Relaxed structures from a DFT study of these cases:
- the reaction Y(acac)2* + Hacac(g) → Y(acac)3* + H* (on O) at a top Y atom (originally bonded to 5 O) on bare bixbyite Y2O3(111)
- a top Y atom (originally bonded to 5 O) carrying 3 acac (the surface has 3 H on its O atoms) on bare bixbyite Y2O3(111)
- a top Y atom (originally bonded to 5 O) carrying 2 acac (the surface has 2 H on its O atoms) on bare bixbyite Y2O3(111)
- the etch reaction 1/2 Y2O3(s) + 3 Hacac(g) → Y(acac)3(g) + 1.5 H2O(g) of bulk Y2O3 (Ia-3)
- the reaction Y* + 3 Hacac(g) → Y vacancy holding 3 H + Y(acac)3(g) at a top Y atom (originally bonded to 5 O) on bare bixbyite Y2O3(111)
- the reaction Y(acac)3* + 3 H* (on O) → Y vacancy holding 3 H + Y(acac)3(g) at a top Y atom (originally bonded to 5 O) on bare bixbyite Y2O3(111)

They can include metastable forms and reference structures, such as a clean host or a free molecule. Learned potentials proposed many of the starting structures, and made any amorphous part.

A slab (H3O72Y47), relaxed in r2SCAN+rVV10 with the first 40 atoms held:
122
Lattice="14.9658 0 0 -7.4829 12.9608 0 0 0 27.5" pbc="T T F"
O -0.028 6.558 6
O -1.793 9.699 6
O 1.81 9.658 6
O 3.585 6.307 6.317
O -3.818 6.697 6.316
O 0.222 12.912 6.317
O 9.199 3.11 6.449
O 7.665 6.412 6.45
O 10.955 0.029 6.457
O 5.573 3.434 6.451
O 2.027 3.454 6.459
O 9.457 9.473 6.458
Y -0.003 8.639 6.75
Y 7.278 2.026 6.811
Y 9.565 5.29 6.811
Y 5.596 5.64 6.811
Y -1.866 5.791 6.893
Y 3.394 8.45 6.894
Y -1.538 11.675 6.894
Y 11.103 2.109 7.04
Y 3.754 2.286 7.041
Y 1.62 5.534 7.039
Y 7.582 8.562 7.041
Y -3.504 8.785 7.039
Y 1.873 11.597 7.039
Y 0.318 2.337 7.259
Y -5.621 11.512 7.259
Y 5.294 12.068 7.259
O 1.976 0.774 7.368
O 13.301 1.325 7.368
O 7.161 10.857 7.368
O 5.379 0.816 7.641
O 11.563 4.25 7.64
O 5.496 7.889 7.642
O -0.355 4.382 7.806
O 3.86 10.463 7.805
O -3.515 11.071 7.805
O -1.696 7.598 8.076
O 1.743 7.694 8.076
O -0.058 10.624 8.076
O 7.529 2.27 8.984
O 5.664 5.274 8.981
O 9.208 5.446 8.965
O 11.014 1.887 9.218
O 3.634 2.486 9.219
O 7.817 8.574 9.214
O 0.295 2.115 9.44
O 2.009 5.129 9.36
O -4.045 8.659 9.359
O -5.803 11.649 9.438
O 2.032 12.148 9.363
O 5.507 12.155 9.441
Y 2.139 0.875 9.83
Y 5.596 1.336 9.814
Y 13.125 1.411 9.83
Y 10.991 4.162 9.833
Y 5.854 7.446 9.807
Y 7.166 10.664 9.826
Y -0.007 4.319 10.005
Y 7.529 4.302 10.041
Y -3.742 10.803 10.013
Y 3.729 10.812 10.008
Y 3.956 4.48 10.206
Y 1.826 7.23 10.193
Y 9.378 7.302 10.223
Y -2.138 7.769 10.183
Y 0.316 10.951 10.187
Y 9.138 1.247 10.326
O -0.294 6.531 10.605
O 1.966 9.444 10.597
O -1.684 9.947 10.601
O -1.998 3.508 10.684
O 5.443 9.457 10.667
O -3.444 12.942 10.686
O 11.342 6.177 10.841
O 3.958 6.74 10.827
O 7.135 0.065 10.855
O 9.282 3.403 10.952
O 5.767 3.224 11.104
O 7.403 6.364 11.086
O 13.176 0.949 11.973
O 1.678 1.03 11.956
O 7.531 10.97 11.956
O 0.342 4.254 12.233
O -3.989 10.512 12.225
O 3.643 11.086 12.232
O 9.477 0.551 12.404
O 3.384 4.379 12.398
O 9.553 7.795 12.403
O 1.657 7.305 12.674
O -1.984 7.857 12.703
O 0.303 10.694 12.692
Y -0.313 6.294 12.775
Y 2.184 9.52 12.774
Y -1.881 10.082 12.78
Y -1.596 3.108 12.957
Y -3.697 6.429 13.001
Y 3.833 6.54 12.994
Y 5.59 9.998 12.975
Y -3.982 12.807 12.995
Y -0.026 12.927 13.002
Y 11.536 0.131 13.143
Y 1.837 2.828 13.141
Y 9.013 9.928 13.137
Y 5.288 3.397 13.209
Y 7.63 6.685 13.256
Y 7.466 12.946 13.277
O -2.042 5.172 13.561
O 5.738 5.544 13.61
O 4.003 8.598 13.589
O -1.992 12.089 13.603
H 10.603 2.621 13.74
O 7.236 8.707 13.731
O 3.758 1.941 13.762
O 11.484 2.269 13.902
O 0.005 2.07 14.024
O -5.702 11.896 14.027
O 5.665 11.918 14.032
O 6.715 1.828 14.076
O 9.447 5.655 14.162
H 6.032 1.395 14.612
H 9.46 4.882 14.73

A molecule (C15H21O6Y), relaxed in r2SCAN+rVV10:
43
C15H21O6Y
Y -0.001 0.002 -0.01
O -0.401 0.09 -2.217
C 0.288 0.339 -3.253
C -0.447 0.29 -4.563
C 1.656 0.644 -3.24
C 2.434 0.723 -2.076
C 3.895 1.054 -2.182
O 1.989 0.533 -0.902
H -0.89 -0.7 -4.684
H -1.273 1.003 -4.53
H 0.192 0.51 -5.415
H 2.142 0.832 -4.187
H 4.099 1.954 -1.599
H 4.474 0.247 -1.729
H 4.22 1.204 -3.209
O -1.942 -1.052 0.387
C -2.289 -2.247 0.635
C -3.76 -2.482 0.829
C -1.398 -3.325 0.735
C -0.011 -3.22 0.561
C 0.848 -4.445 0.695
O 0.596 -2.14 0.286
H -4.291 -2.156 -0.067
H -4.114 -1.855 1.65
H -3.999 -3.522 1.037
H -1.807 -4.3 0.959
H 1.605 -4.262 1.46
H 1.381 -4.609 -0.243
H 0.278 -5.335 0.95
O 0.665 0.551 2.063
C 0.5 1.546 2.834
C 1.17 1.46 4.175
C -0.256 2.681 2.51
C -0.921 2.862 1.289
C -1.706 4.121 1.053
O -0.91 2.024 0.336
H 0.793 0.583 4.705
H 2.24 1.303 4.028
H 1.011 2.347 4.785
H -0.332 3.466 3.248
H -1.688 4.797 1.905
H -1.304 4.63 0.174
H -2.738 3.854 0.818

A slab (H3O72Y47), relaxed in r2SCAN+rVV10 with the first 40 atoms held:
122
Lattice="14.9658 0 0 -7.4829 12.9608 0 0 0 27.5" pbc="T T F"
O -0.028 6.558 6
O -1.793 9.699 6
O 1.81 9.658 6
O 3.585 6.307 6.317
O -3.818 6.697 6.316
O 0.222 12.912 6.317
O 9.199 3.11 6.449
O 7.665 6.412 6.45
O 10.955 0.029 6.457
O 5.573 3.434 6.451
O 2.027 3.454 6.459
O 9.457 9.473 6.458
Y -0.003 8.639 6.75
Y 7.278 2.026 6.811
Y 9.565 5.29 6.811
Y 5.596 5.64 6.811
Y -1.866 5.791 6.893
Y 3.394 8.45 6.894
Y -1.538 11.675 6.894
Y 11.103 2.109 7.04
Y 3.754 2.286 7.041
Y 1.62 5.534 7.039
Y 7.582 8.562 7.041
Y -3.504 8.785 7.039
Y 1.873 11.597 7.039
Y 0.318 2.337 7.259
Y -5.621 11.512 7.259
Y 5.294 12.068 7.259
O 1.976 0.774 7.368
O 13.301 1.325 7.368
O 7.161 10.857 7.368
O 5.379 0.816 7.641
O 11.563 4.25 7.64
O 5.496 7.889 7.642
O -0.355 4.382 7.806
O 3.86 10.463 7.805
O -3.515 11.071 7.805
O -1.696 7.598 8.076
O 1.743 7.694 8.076
O -0.058 10.624 8.076
O 7.532 2.266 8.982
O 5.667 5.283 8.975
O 9.21 5.443 8.967
O 11.012 1.889 9.219
O 3.626 2.484 9.215
O 7.82 8.573 9.213
O 0.291 2.113 9.442
O 2.002 5.132 9.357
O -4.044 8.656 9.361
O -5.799 11.645 9.437
O 2.035 12.145 9.361
O 5.51 12.159 9.445
Y 2.141 0.871 9.825
Y 5.595 1.339 9.812
Y 13.121 1.414 9.834
Y 10.985 4.157 9.837
Y 5.853 7.449 9.805
Y 7.17 10.665 9.826
Y -0.008 4.318 10.004
Y 7.521 4.301 10.035
Y -3.738 10.8 10.012
Y 3.732 10.814 10.013
Y 3.957 4.482 10.197
Y 1.826 7.229 10.193
Y 9.378 7.299 10.223
Y -2.137 7.765 10.183
Y 0.321 10.947 10.189
Y 9.138 1.239 10.326
O -0.295 6.527 10.611
O 1.974 9.442 10.598
O -1.68 9.94 10.602
O -1.998 3.511 10.689
O 5.448 9.46 10.666
O -3.44 12.938 10.681
O 11.343 6.172 10.841
O 3.957 6.744 10.823
O 7.136 0.058 10.851
O 9.27 3.397 10.964
O 5.741 3.245 11.062
O 7.403 6.365 11.083
O 1.688 1.02 11.952
O 13.147 0.977 11.991
O 7.541 10.972 11.955
O 0.351 4.248 12.237
O -3.977 10.512 12.23
O 3.654 11.08 12.242
O 9.495 0.526 12.393
O 3.396 4.384 12.386
O 9.56 7.792 12.408
O 1.655 7.3 12.677
O -1.982 7.85 12.71
O 0.311 10.689 12.686
Y -0.312 6.288 12.779
Y 2.192 9.516 12.774
Y -1.869 10.079 12.778
Y -1.556 3.095 12.969
Y -3.698 6.417 12.996
Y 3.837 6.532 12.99
Y 5.596 9.993 12.974
Y -3.97 12.802 12.987
Y -0.03 12.937 12.997
Y 1.874 2.826 13.122
Y 9.02 9.927 13.138
Y 11.536 0.129 13.166
H 8.044 2.535 13.249
Y 5.327 3.389 13.192
Y 7.628 6.683 13.249
Y 7.477 12.945 13.287
O 7.212 2.176 13.593
O -2.046 5.152 13.577
O 5.742 5.541 13.609
O 4.009 8.59 13.59
O -1.969 12.106 13.581
O 3.816 1.935 13.717
O 7.246 8.706 13.733
O 0.061 2.069 14.024
O -5.692 11.895 14.03
O 5.681 11.905 14.028
O 9.436 5.615 14.127
O 11.702 2.144 14.158
H 9.412 4.778 14.596
H 11.264 2.608 14.87

A slab (H3O72Y47), relaxed in r2SCAN+rVV10 with the first 40 atoms held:
122
Lattice="14.9658 0 0 -7.4829 12.9608 0 0 0 27.5" pbc="T T F"
O -0.028 6.558 6
O -1.793 9.699 6
O 1.81 9.658 6
O 3.585 6.307 6.317
O -3.818 6.697 6.316
O 0.222 12.912 6.317
O 9.199 3.11 6.449
O 7.665 6.412 6.45
O 10.955 0.029 6.457
O 5.573 3.434 6.451
O 2.027 3.454 6.459
O 9.457 9.473 6.458
Y -0.003 8.639 6.75
Y 7.278 2.026 6.811
Y 9.565 5.29 6.811
Y 5.596 5.64 6.811
Y -1.866 5.791 6.893
Y 3.394 8.45 6.894
Y -1.538 11.675 6.894
Y 11.103 2.109 7.04
Y 3.754 2.286 7.041
Y 1.62 5.534 7.039
Y 7.582 8.562 7.041
Y -3.504 8.785 7.039
Y 1.873 11.597 7.039
Y 0.318 2.337 7.259
Y -5.621 11.512 7.259
Y 5.294 12.068 7.259
O 1.976 0.774 7.368
O 13.301 1.325 7.368
O 7.161 10.857 7.368
O 5.379 0.816 7.641
O 11.563 4.25 7.64
O 5.496 7.889 7.642
O -0.355 4.382 7.806
O 3.86 10.463 7.805
O -3.515 11.071 7.805
O -1.696 7.598 8.076
O 1.743 7.694 8.076
O -0.058 10.624 8.076
O 7.541 2.27 8.987
O 5.666 5.279 8.975
O 9.21 5.441 8.97
O 11.004 1.893 9.224
O 3.628 2.482 9.216
O 7.822 8.573 9.214
O 0.29 2.111 9.442
O 2.005 5.129 9.355
O -4.046 8.655 9.361
O -5.801 11.646 9.436
O 2.033 12.152 9.367
O 5.51 12.159 9.443
Y 2.14 0.871 9.827
Y 5.594 1.336 9.814
Y 13.121 1.412 9.838
Y 10.988 4.151 9.829
Y 5.845 7.454 9.799
Y 7.169 10.664 9.829
Y -0.006 4.317 10.004
Y 7.514 4.298 10.028
Y -3.741 10.8 10.012
Y 3.732 10.817 10.016
Y 3.955 4.479 10.201
Y 1.827 7.228 10.193
Y 9.382 7.302 10.225
Y -2.129 7.769 10.183
Y 0.32 10.948 10.19
Y 9.135 1.237 10.346
O -0.29 6.523 10.602
O 1.974 9.443 10.595
O -1.683 9.946 10.596
O -2.002 3.51 10.688
O 5.445 9.459 10.664
O -3.441 12.938 10.68
O 11.352 6.168 10.815
O 3.958 6.74 10.823
O 7.136 0.059 10.856
O 9.269 3.414 11.006
O 5.747 3.24 11.068
O 7.397 6.374 11.061
O 1.682 1.012 11.951
O 13.158 0.962 11.989
O 7.539 10.959 11.958
O 0.352 4.244 12.232
O -3.985 10.507 12.224
O 3.655 11.078 12.242
O 9.486 0.518 12.408
O 3.389 4.377 12.387
O 9.586 7.793 12.436
O 1.658 7.3 12.67
O -1.977 7.839 12.673
O 0.304 10.677 12.684
H 9.334 4.385 12.83
Y -0.309 6.288 12.775
Y 2.192 9.516 12.773
Y -1.878 10.064 12.773
Y -1.561 3.092 12.972
Y 11.261 6.365 12.951
Y 3.834 6.528 12.99
Y 5.6 9.979 12.98
Y -3.977 12.792 12.99
Y -0.042 12.921 13.006
Y 1.865 2.818 13.123
Y 9.015 9.912 13.144
Y 11.536 0.128 13.17
Y 5.316 3.375 13.199
Y 7.632 6.622 13.197
Y 7.476 12.934 13.286
O 9.378 5.143 13.448
H 8.006 2.526 13.503
O -2.032 5.153 13.577
O 5.738 5.529 13.591
O 4.006 8.586 13.592
O -1.98 12.089 13.58
O 3.801 1.925 13.717
O 7.148 2.119 13.682
O 7.251 8.666 13.717
O 0.05 2.059 14.025
O -5.696 11.884 14.035
O 5.679 11.899 14.031
O 11.628 2.192 14.07
H 10.963 2.761 14.46

A slab (H3O72Y47), relaxed in r2SCAN+rVV10 with the first 40 atoms held:
122
Lattice="14.9658 0 0 -7.4829 12.9608 0 0 0 27.5" pbc="T T F"
O -0.028 6.558 6
O -1.793 9.699 6
O 1.81 9.658 6
O 3.585 6.307 6.317
O -3.818 6.697 6.316
O 0.222 12.912 6.317
O 9.199 3.11 6.449
O 7.665 6.412 6.45
O 10.955 0.029 6.457
O 5.573 3.434 6.451
O 2.027 3.454 6.459
O 9.457 9.473 6.458
Y -0.003 8.639 6.75
Y 7.278 2.026 6.811
Y 9.565 5.29 6.811
Y 5.596 5.64 6.811
Y -1.866 5.791 6.893
Y 3.394 8.45 6.894
Y -1.538 11.675 6.894
Y 11.103 2.109 7.04
Y 3.754 2.286 7.041
Y 1.62 5.534 7.039
Y 7.582 8.562 7.041
Y -3.504 8.785 7.039
Y 1.873 11.597 7.039
Y 0.318 2.337 7.259
Y -5.621 11.512 7.259
Y 5.294 12.068 7.259
O 1.976 0.774 7.368
O 13.301 1.325 7.368
O 7.161 10.857 7.368
O 5.379 0.816 7.641
O 11.563 4.25 7.64
O 5.496 7.889 7.642
O -0.355 4.382 7.806
O 3.86 10.463 7.805
O -3.515 11.071 7.805
O -1.696 7.598 8.076
O 1.743 7.694 8.076
O -0.058 10.624 8.076
O 7.529 2.269 8.984
O 5.664 5.274 8.981
O 9.208 5.446 8.965
O 11.014 1.887 9.218
O 3.634 2.486 9.219
O 7.817 8.574 9.214
O 0.295 2.115 9.44
O 2.009 5.129 9.36
O -4.046 8.659 9.359
O -5.803 11.649 9.438
O 2.032 12.148 9.363
O 5.507 12.155 9.441
Y 2.139 0.875 9.83
Y 5.596 1.336 9.814
Y 13.125 1.411 9.831
Y 10.991 4.162 9.833
Y 5.854 7.446 9.807
Y 7.167 10.664 9.826
Y -0.007 4.319 10.005
Y 7.528 4.303 10.041
Y -3.742 10.802 10.013
Y 3.729 10.812 10.008
Y 3.956 4.48 10.205
Y 1.826 7.23 10.193
Y 9.378 7.301 10.223
Y -2.138 7.769 10.183
Y 0.317 10.951 10.187
Y 9.138 1.247 10.326
O -0.294 6.531 10.605
O 1.966 9.443 10.597
O -1.684 9.947 10.6
O -1.998 3.508 10.684
O 5.443 9.457 10.667
O -3.444 12.942 10.687
O 11.342 6.177 10.841
O 3.958 6.74 10.827
O 7.135 0.065 10.855
O 9.282 3.403 10.952
O 5.767 3.224 11.104
O 7.403 6.364 11.086
O 13.175 0.949 11.973
O 1.678 1.03 11.956
O 7.531 10.97 11.956
O 0.341 4.253 12.233
O -3.989 10.512 12.225
O 3.643 11.086 12.232
O 9.477 0.554 12.405
O 3.384 4.379 12.398
O 9.553 7.795 12.403
O 1.657 7.305 12.674
O -1.984 7.857 12.703
O 0.303 10.693 12.691
Y -0.314 6.294 12.775
Y 2.184 9.519 12.774
Y -1.881 10.082 12.78
Y -1.596 3.107 12.957
Y -3.698 6.43 13.001
Y 3.834 6.539 12.994
Y 5.59 9.998 12.975
Y -3.982 12.807 12.994
Y -0.025 12.926 13.002
Y 11.536 0.131 13.144
Y 1.837 2.829 13.141
Y 9.013 9.928 13.138
Y 5.289 3.397 13.209
Y 7.63 6.685 13.256
Y 7.466 12.946 13.276
O -2.042 5.172 13.561
O 5.738 5.544 13.609
O 4.003 8.598 13.588
O -1.992 12.088 13.603
H 10.606 2.624 13.749
O 7.236 8.707 13.73
O 3.758 1.94 13.762
O 11.486 2.267 13.905
O 0.005 2.07 14.024
O -5.702 11.896 14.027
O 5.665 11.918 14.032
O 6.714 1.827 14.075
O 9.447 5.656 14.163
H 6.027 1.391 14.605
H 9.46 4.884 14.734
